Relaxed surfaces of Ni3AuSi6 (R-3m)

Miller indices refer to the conventional cell with roughly a = 3.7 Å, c = 33.7 Å. A slab's termination, or an adsorbate's site, needn't be the most stable one. Unless it was free, the lattice is the bulk crystal's, which may come from another functional.

A (0001) slab (2 Au, 6 Ni and 12 Si atoms), relaxed in RPBE with the first 12 atoms held:
20
Lattice="3.8067 0 0 0 6.5933 0 0 0 24.0117" pbc="T T F"
Si 1.903 3.298 6.042
Si 0 0.002 6.053
Ni 1.903 1.101 6.783
Ni 0 4.397 6.773
Si 0 2.203 7.539
Si 1.903 5.493 7.54
Si 1.903 1.099 9.115
Si 0 4.396 9.115
Ni 0 2.198 9.941
Ni 1.903 5.494 9.941
Si 0 0 10.768
Si 1.903 3.297 10.768
Si 1.903 5.46 12.338
Si 0 2.174 12.363
Ni 0 6.551 13.009
Ni 1.903 3.242 13.128
Si 0 4.359 14.024
Si 1.903 1.08 14.092
Au 0 0.067 15.589
Au 1.903 4.542 15.675

A (0001) slab with H added as an adsorbate (4 Au, 1 H, 12 Ni and 24 Si atoms), relaxed in RPBE with the first 24 atoms held:
41
Lattice="3.8067 6.5933 0 -3.8067 6.5933 0 0 0 24.0117" pbc="T T F"
Au -1.903 4.561 5.848
Au 1.903 4.561 5.848
Au 0 0.089 5.93
Au 0 6.682 5.93
Si -1.903 7.701 7.428
Si 1.903 7.701 7.428
Si 0 4.381 7.5
Si 0 10.974 7.5
Ni -1.903 9.861 8.396
Ni 1.903 9.861 8.396
Ni 0 6.581 8.506
Ni 0 13.175 8.506
Si 0 2.198 9.187
Si -1.903 5.494 9.187
Si 1.903 5.494 9.187
Si 0 8.791 9.187
Si 0 0 10.743
Si -1.903 3.297 10.743
Si 1.903 3.297 10.743
Si 0 6.593 10.743
Ni 0 2.198 11.57
Ni -1.903 5.494 11.57
Ni 1.903 5.494 11.57
Ni 0 8.791 11.57
Si 0 4.4 12.385
Si -1.903 7.689 12.372
Si 1.903 7.689 12.372
Si 0 10.993 12.385
Si 0 8.799 13.946
Si 0 2.205 13.992
Si -1.906 5.496 13.994
Si 1.906 5.496 13.994
Ni 0 4.401 14.732
Ni -1.896 7.701 14.695
Ni 1.896 7.701 14.695
Ni 0 10.984 14.712
Si 0 0.007 15.529
Si 0 6.606 15.462
Si -1.899 9.889 15.479
Si 1.899 9.889 15.479
H -0.002 0.016 17.036

A (0001) slab with CO added as an adsorbate (4 Au, 1 C, 12 Ni, 1 O and 24 Si atoms), relaxed in RPBE with the first 24 atoms held:
42
Lattice="3.8067 6.5933 0 -3.8067 6.5933 0 0 0 24.0117" pbc="T T F"
Si -1.903 3.298 6.042
Si 1.903 3.298 6.042
Si 0 0.002 6.053
Si 0 6.596 6.053
Ni 0 4.397 6.773
Ni -1.903 7.694 6.783
Ni 1.903 7.694 6.783
Ni 0 10.99 6.773
Si 0 2.203 7.539
Si -1.903 5.493 7.54
Si 1.903 5.493 7.54
Si 0 8.796 7.539
Si 0 4.396 9.115
Si -1.903 7.692 9.115
Si 1.903 7.692 9.115
Si 0 10.989 9.115
Ni 0 2.198 9.941
Ni -1.903 5.494 9.941
Ni 1.903 5.494 9.941
Ni 0 8.791 9.941
Si 0 0 10.768
Si -1.903 3.297 10.768
Si 1.903 3.297 10.768
Si 0 6.593 10.768
Si 1.945 5.516 12.334
Si -0.02 8.742 12.346
Si 0.003 2.221 12.352
Si -1.903 5.484 12.363
Ni -1.887 9.913 12.993
Ni 0.017 6.528 13.072
Ni -3.764 6.632 13.119
Ni 1.867 9.866 13.116
Si 1.904 7.685 14.026
Si 0.035 4.353 14.06
Si -1.874 7.723 14.055
Si -0.023 11.035 14.102
Au -1.814 9.77 15.616
Au -1.831 3.361 15.666
Au 2.515 5.964 15.723
Au 0.027 7.54 15.72
C -1.679 3.599 17.627
O -1.584 3.747 18.762

A (0001) slab with CO added as an adsorbate (4 Au, 1 C, 12 Ni, 1 O and 24 Si atoms), relaxed in RPBE with the first 24 atoms held:
42
Lattice="3.8067 6.5933 0 -3.8067 6.5933 0 0 0 24.0117" pbc="T T F"
Si -1.903 3.298 6.042
Si 1.903 3.298 6.042
Si 0 0.002 6.053
Si 0 6.596 6.053
Ni 0 4.397 6.773
Ni -1.903 7.694 6.783
Ni 1.903 7.694 6.783
Ni 0 10.99 6.773
Si 0 2.203 7.539
Si -1.903 5.493 7.54
Si 1.903 5.493 7.54
Si 0 8.796 7.539
Si 0 4.396 9.115
Si -1.903 7.692 9.115
Si 1.903 7.692 9.115
Si 0 10.989 9.115
Ni 0 2.198 9.941
Ni -1.903 5.494 9.941
Ni 1.903 5.494 9.941
Ni 0 8.791 9.941
Si 0 0 10.768
Si -1.903 3.297 10.768
Si 1.903 3.297 10.768
Si 0 6.593 10.768
Si -1.916 5.458 12.329
Si 1.915 5.458 12.329
Si 0 8.763 12.345
Si 0 2.182 12.359
Ni 0 6.541 12.992
Ni -1.885 9.835 13.116
Ni 1.885 9.835 13.115
Ni 0 13.153 13.081
Si 0 4.347 13.986
Si -1.887 7.663 14.036
Si 1.886 7.663 14.037
Si 0 10.99 14.069
Au -0.001 6.642 15.572
Au 0 0.15 15.678
Au -1.872 4.513 15.652
Au 1.872 4.514 15.652
C -0.006 0.844 17.538
O -0.015 1.203 18.631

A (0001) slab (4 Au, 12 Ni and 24 Si atoms), relaxed in RPBE with the first 24 atoms held:
40
Lattice="3.8067 6.5933 0 -3.8067 6.5933 0 0 0 24.0117" pbc="T T F"
Si -1.903 3.298 6.042
Si 1.903 3.298 6.042
Si 0 0.002 6.053
Si 0 6.596 6.053
Ni 0 4.397 6.773
Ni -1.903 7.694 6.783
Ni 1.903 7.694 6.783
Ni 0 10.99 6.773
Si 0 2.203 7.539
Si -1.903 5.493 7.54
Si 1.903 5.493 7.54
Si 0 8.796 7.539
Si 0 4.396 9.115
Si -1.903 7.692 9.115
Si 1.903 7.692 9.115
Si 0 10.989 9.115
Ni 0 2.198 9.941
Ni -1.903 5.494 9.941
Ni 1.903 5.494 9.941
Ni 0 8.791 9.941
Si 0 0 10.768
Si -1.903 3.297 10.768
Si 1.903 3.297 10.768
Si 0 6.593 10.768
Si -0.033 2.247 12.344
Si 1.958 5.499 12.345
Si -0.027 8.742 12.344
Si -1.905 5.496 12.398
Ni 1.901 3.298 12.977
Ni 0.029 6.519 13.109
Ni -3.757 6.661 13.11
Ni 1.82 9.903 13.111
Si 1.901 7.693 13.974
Si 0.017 4.316 14.07
Si -1.843 7.751 14.072
Si -0.082 11.015 14.07
Au 1.902 3.3 15.645
Au -0.952 2.613 15.725
Au 2.736 6.111 15.73
Au 0.117 7.765 15.726

A (0 1 -1 14) slab (4 Au, 12 Ni and 24 Si atoms), relaxed in RPBE:
40
Lattice="3.8067 0 0 0 19.1601 0 0 0 20.3328" pbc="T T F"
Si 1.903 15.928 7.124
Si 1.903 6.992 7.16
Ni 0 8.302 7.194
Ni 0 17.308 7.199
Si 1.903 1.923 7.313
Si 1.903 9.757 7.306
Si 1.903 18.651 7.275
Ni 0 3.261 7.394
Si 1.903 4.628 7.364
Au 1.903 12.187 7.519
Si 0 13.066 8.976
Ni 1.903 14.465 9.025
Si 0 15.8 8.956
Si 0 18.519 9.127
Si 0 7.294 9.228
Au 0 9.958 9.187
Si 0 2.032 9.332
Si 0 4.605 9.284
Ni 1.903 0.701 9.405
Ni 1.903 5.924 9.375
Ni 0 17.074 10.928
Ni 0 11.85 10.958
Si 1.903 13.17 11.049
Si 1.903 15.743 11
Au 1.903 7.817 11.146
Si 1.903 10.48 11.105
Si 1.903 18.416 11.206
Ni 0 3.31 11.308
Si 1.903 1.975 11.376
Si 1.903 4.709 11.357
Au 0 5.588 12.813
Ni 1.903 14.513 12.938
Si 0 8.017 13.027
Si 0 13.147 12.968
Si 0 15.852 13.02
Ni 1.903 0.467 13.134
Ni 1.903 9.473 13.139
Si 0 18.283 13.058
Si 0 1.847 13.209
Si 0 10.782 13.173

A (0 1 -1 14) slab with H added as an adsorbate (8 Au, 1 H, 24 Ni and 48 Si atoms), relaxed in RPBE with the first 40 atoms held:
81
Lattice="7.6133 0 0 0 19.1601 0 0 0 20.3328" pbc="T T F"
Si 1.903 6.992 5.91
Si 5.71 6.992 5.91
Ni 0 8.302 5.944
Ni 3.807 8.302 5.944
Si 1.903 15.928 5.874
Si 5.71 15.928 5.874
Ni 0 17.308 5.949
Ni 3.807 17.308 5.949
Si 1.903 18.651 6.025
Si 5.71 18.651 6.025
Si 1.903 1.923 6.063
Si 5.71 1.923 6.063
Ni 0 3.261 6.144
Ni 3.807 3.261 6.144
Si 1.903 4.628 6.114
Si 5.71 4.628 6.114
Si 1.903 9.757 6.056
Si 5.71 9.757 6.056
Au 1.903 12.187 6.269
Au 5.71 12.187 6.269
Si 0 13.066 7.726
Si 3.807 13.066 7.726
Si 0 15.8 7.706
Si 3.807 15.8 7.706
Ni 1.903 14.465 7.775
Ni 5.71 14.465 7.775
Au 0 9.958 7.937
Au 3.807 9.958 7.937
Si 0 18.519 7.877
Si 3.807 18.519 7.877
Si 0 4.605 8.034
Si 3.807 4.605 8.034
Si 0 7.294 7.978
Si 3.807 7.294 7.978
Si 0 2.032 8.082
Si 3.807 2.032 8.082
Ni 1.903 5.924 8.125
Ni 5.71 5.924 8.125
Ni 1.903 0.701 8.155
Ni 5.71 0.701 8.155
Ni 0 11.845 9.709
Ni 3.807 11.846 9.709
Ni 3.807 17.046 9.66
Ni 0 17.075 9.691
Si 1.904 10.477 9.838
Si 5.71 10.477 9.838
Si 1.902 13.164 9.8
Si 5.711 13.164 9.8
Si 1.899 15.731 9.753
Si 5.714 15.731 9.753
Au 1.907 7.827 9.879
Au 5.707 7.827 9.879
Si 1.914 18.377 9.916
Si 5.7 18.377 9.916
Ni 0 3.304 10.035
Ni 3.807 3.327 10.043
Si 1.925 1.994 10.129
Si 5.689 1.994 10.129
Si 1.899 4.722 10.123
Si 5.714 4.722 10.123
Au 0 5.615 11.541
Au 3.807 5.592 11.577
Si 0 13.137 11.727
Si 3.807 13.14 11.726
Ni 1.903 14.505 11.689
Ni 5.711 14.505 11.689
Ni 1.917 0.418 11.826
Ni 5.696 0.418 11.826
Si 0 8.046 11.784
Si 3.807 8.029 11.775
Si 0 15.838 11.779
Si 3.807 15.836 11.77
Si 3.807 18.245 11.779
Si 0 1.769 11.859
Si 3.807 1.823 11.936
Ni 1.904 9.478 11.874
Ni 5.709 9.478 11.874
Si 0 10.777 11.933
Si 3.807 10.779 11.933
Si 0 18.264 11.862
H 0 2.509 13.169

A (01-12) slab (3 Au, 9 Ni and 18 Si atoms), relaxed in RPBE:
30
Lattice="3.8067 0 0 0 11.63 0 0 0 23.4683" pbc="T T F"
Si 0 3.219 7.548
Si 1.903 11.53 7.652
Si 0 8.191 8.005
Ni 1.903 2.115 8.178
Ni 0 10.471 8.489
Au 1.903 4.617 8.774
Ni 1.903 7.215 8.866
Si 0 1.098 9.041
Si 1.903 9.438 9.352
Si 0 6.126 9.72
Si 1.903 2.497 10.503
Si 0 10.776 10.812
Si 1.903 7.493 11.158
Ni 0 1.374 11.397
Au 0 3.946 11.734
Ni 1.903 9.761 11.734
Ni 0 6.518 12.071
Si 1.903 0.399 12.31
Si 0 8.746 12.656
Si 1.903 5.395 12.966
Si 0 1.766 13.748
Si 1.903 10.084 14.116
Si 0 6.794 14.428
Ni 1.903 0.677 14.603
Au 1.903 3.275 14.695
Ni 0 9.052 14.979
Ni 1.903 5.777 15.29
Si 0 11.331 15.463
Si 1.903 7.992 15.816
Si 0 4.673 15.92

A (01-12) slab with H added as an adsorbate (6 Au, 1 H, 18 Ni and 36 Si atoms), relaxed in RPBE with the first 38 atoms held:
61
Lattice="7.6133 0 0 0 11.63 0 0 0 23.4683" pbc="T T F"
Si 0 3.219 6.298
Si 3.807 3.219 6.298
Si 1.903 11.53 6.402
Si 5.71 11.53 6.402
Si 0 8.191 6.755
Si 3.807 8.191 6.755
Ni 1.903 2.115 6.928
Ni 5.71 2.115 6.928
Ni 0 10.471 7.239
Ni 3.807 10.471 7.239
Au 1.903 4.617 7.524
Au 5.71 4.617 7.524
Ni 1.903 7.215 7.616
Ni 5.71 7.215 7.616
Si 0 1.098 7.791
Si 3.807 1.098 7.791
Si 1.903 9.438 8.102
Si 5.71 9.438 8.102
Si 0 6.126 8.47
Si 3.807 6.126 8.47
Si 1.903 2.497 9.253
Si 5.71 2.497 9.253
Si 0 10.776 9.562
Si 3.807 10.776 9.562
Si 1.903 7.493 9.908
Si 5.71 7.493 9.908
Ni 0 1.374 10.147
Ni 3.807 1.374 10.147
Au 0 3.946 10.484
Au 3.807 3.946 10.484
Ni 1.903 9.761 10.484
Ni 5.71 9.761 10.484
Ni 0 6.518 10.821
Ni 3.807 6.518 10.821
Si 1.903 0.399 11.06
Si 5.71 0.399 11.06
Si 0 8.746 11.406
Si 3.807 8.746 11.406
Si 1.915 5.398 11.689
Si 5.698 5.398 11.689
Si 0 1.759 12.512
Si 3.807 1.757 12.508
Si 1.902 10.07 12.867
Si 5.711 10.07 12.867
Si 0 6.795 13.197
Si 3.807 6.789 13.155
Ni 1.902 0.662 13.35
Ni 5.712 0.662 13.35
Au 1.914 3.248 13.494
Au 5.7 3.248 13.494
Ni 0 9.045 13.727
Ni 3.807 9.035 13.733
Ni 1.9 5.764 14.003
Ni 5.714 5.764 14.003
Si 0 11.32 14.216
Si 3.807 11.326 14.208
Si 3.807 4.686 14.632
Si 1.902 7.968 14.574
Si 5.712 7.968 14.574
Si 0 4.568 14.657
H 0 4.232 16.125

A (01-12) slab with H added as an adsorbate (6 Au, 1 H, 18 Ni and 36 Si atoms), relaxed in RPBE with the first 38 atoms held:
61
Lattice="7.6133 0 0 0 11.63 0 0 0 23.4683" pbc="T T F"
Si 0 3.219 6.298
Si 3.807 3.219 6.298
Si 1.903 11.53 6.402
Si 5.71 11.53 6.402
Si 0 8.191 6.755
Si 3.807 8.191 6.755
Ni 1.903 2.115 6.928
Ni 5.71 2.115 6.928
Ni 0 10.471 7.239
Ni 3.807 10.471 7.239
Au 1.903 4.617 7.524
Au 5.71 4.617 7.524
Ni 1.903 7.215 7.616
Ni 5.71 7.215 7.616
Si 0 1.098 7.791
Si 3.807 1.098 7.791
Si 1.903 9.438 8.102
Si 5.71 9.438 8.102
Si 0 6.126 8.47
Si 3.807 6.126 8.47
Si 1.903 2.497 9.253
Si 5.71 2.497 9.253
Si 0 10.776 9.562
Si 3.807 10.776 9.562
Si 1.903 7.493 9.908
Si 5.71 7.493 9.908
Ni 0 1.374 10.147
Ni 3.807 1.374 10.147
Au 0 3.946 10.484
Au 3.807 3.946 10.484
Ni 1.903 9.761 10.484
Ni 5.71 9.761 10.484
Ni 0 6.518 10.821
Ni 3.807 6.518 10.821
Si 1.903 0.399 11.06
Si 5.71 0.399 11.06
Si 0 8.746 11.406
Si 3.807 8.746 11.406
Si 1.903 5.388 11.719
Si 5.711 5.381 11.716
Si 0.013 1.781 12.482
Si 3.817 1.78 12.505
Si 1.898 10.082 12.847
Si 5.687 10.053 12.829
Si 3.808 6.795 13.178
Si 7.612 6.804 13.176
Ni 5.739 0.67 13.341
Ni 1.924 0.68 13.405
Au 1.913 3.291 13.424
Au 5.718 3.278 13.453
Ni 3.79 9.058 13.733
Ni 7.609 9.075 13.734
Ni 1.903 5.787 14.045
Ni 5.713 5.786 14.04
Si 3.872 11.328 14.18
Si 7.59 11.328 14.196
Si 1.895 7.991 14.571
Si 5.707 8.001 14.572
Si 0.002 4.677 14.684
Si 3.808 4.672 14.684
H 1.246 0.486 14.927

A (01-12) slab with CO added as an adsorbate (6 Au, 1 C, 18 Ni, 1 O and 36 Si atoms), relaxed in RPBE with the first 38 atoms held:
62
Lattice="7.6133 0 0 0 11.63 0 0 0 23.4683" pbc="T T F"
Si 0 3.219 6.298
Si 3.807 3.219 6.298
Si 1.903 11.53 6.402
Si 5.71 11.53 6.402
Si 0 8.191 6.755
Si 3.807 8.191 6.755
Ni 1.903 2.115 6.928
Ni 5.71 2.115 6.928
Ni 0 10.471 7.239
Ni 3.807 10.471 7.239
Au 1.903 4.617 7.524
Au 5.71 4.617 7.524
Ni 1.903 7.215 7.616
Ni 5.71 7.215 7.616
Si 0 1.098 7.791
Si 3.807 1.098 7.791
Si 1.903 9.438 8.102
Si 5.71 9.438 8.102
Si 0 6.126 8.47
Si 3.807 6.126 8.47
Si 1.903 2.497 9.253
Si 5.71 2.497 9.253
Si 0 10.776 9.562
Si 3.807 10.776 9.562
Si 1.903 7.493 9.908
Si 5.71 7.493 9.908
Ni 0 1.374 10.147
Ni 3.807 1.374 10.147
Au 0 3.946 10.484
Au 3.807 3.946 10.484
Ni 1.903 9.761 10.484
Ni 5.71 9.761 10.484
Ni 0 6.518 10.821
Ni 3.807 6.518 10.821
Si 1.903 0.399 11.06
Si 5.71 0.399 11.06
Si 0 8.746 11.406
Si 3.807 8.746 11.406
Si 1.917 5.395 11.698
Si 5.697 5.395 11.698
Si 3.807 1.745 12.511
Si 0 1.756 12.504
Si 1.902 10.072 12.865
Si 5.711 10.072 12.865
Si 0 6.816 13.174
Si 3.807 6.788 13.16
Ni 1.899 0.658 13.352
Ni 5.714 0.658 13.352
Au 1.958 3.235 13.518
Au 5.656 3.235 13.517
Ni 3.807 9.038 13.731
Ni 0 9.054 13.736
Ni 1.896 5.779 14.023
Ni 5.718 5.779 14.024
Si 0 11.329 14.225
Si 3.807 11.329 14.213
Si 0 4.534 14.531
Si 3.807 4.693 14.645
Si 1.903 7.99 14.57
Si 5.71 7.99 14.57
C 7.606 4.464 16.373
O 7.601 4.39 17.531

A (01-12) slab with CO added as an adsorbate (6 Au, 1 C, 18 Ni, 1 O and 36 Si atoms), relaxed in RPBE with the first 38 atoms held:
62
Lattice="7.6133 0 0 0 11.63 0 0 0 23.4683" pbc="T T F"
Si 0 3.219 6.298
Si 3.807 3.219 6.298
Si 1.903 11.53 6.402
Si 5.71 11.53 6.402
Si 0 8.191 6.755
Si 3.807 8.191 6.755
Ni 1.903 2.115 6.928
Ni 5.71 2.115 6.928
Ni 0 10.471 7.239
Ni 3.807 10.471 7.239
Au 1.903 4.617 7.524
Au 5.71 4.617 7.524
Ni 1.903 7.215 7.616
Ni 5.71 7.215 7.616
Si 0 1.098 7.791
Si 3.807 1.098 7.791
Si 1.903 9.438 8.102
Si 5.71 9.438 8.102
Si 0 6.126 8.47
Si 3.807 6.126 8.47
Si 1.903 2.497 9.253
Si 5.71 2.497 9.253
Si 0 10.776 9.562
Si 3.807 10.776 9.562
Si 1.903 7.493 9.908
Si 5.71 7.493 9.908
Ni 0 1.374 10.147
Ni 3.807 1.374 10.147
Au 0 3.946 10.484
Au 3.807 3.946 10.484
Ni 1.903 9.761 10.484
Ni 5.71 9.761 10.484
Ni 0 6.518 10.821
Ni 3.807 6.518 10.821
Si 1.903 0.399 11.06
Si 5.71 0.399 11.06
Si 0 8.746 11.406
Si 3.807 8.746 11.406
Si 1.903 5.385 11.711
Si 5.71 5.412 11.726
Si 0.001 1.799 12.476
Si 3.806 1.799 12.476
Si 1.903 10.06 12.813
Si 5.71 10.129 12.878
Si 3.817 6.802 13.175
Si 7.602 6.802 13.175
Ni 1.903 0.693 13.328
Au 5.711 3.355 13.314
Au 1.904 3.293 13.456
Ni 5.71 0.76 13.605
Ni 3.813 9.067 13.712
Ni 7.607 9.067 13.712
Ni 1.903 5.8 14.023
Ni 5.71 5.799 14.074
Si 0.093 11.292 14.191
Si 3.713 11.292 14.191
Si 1.903 8.004 14.555
Si 5.71 8 14.587
Si 0.007 4.69 14.699
Si 3.799 4.69 14.699
C 5.712 1.185 15.365
O 5.713 1.397 16.505
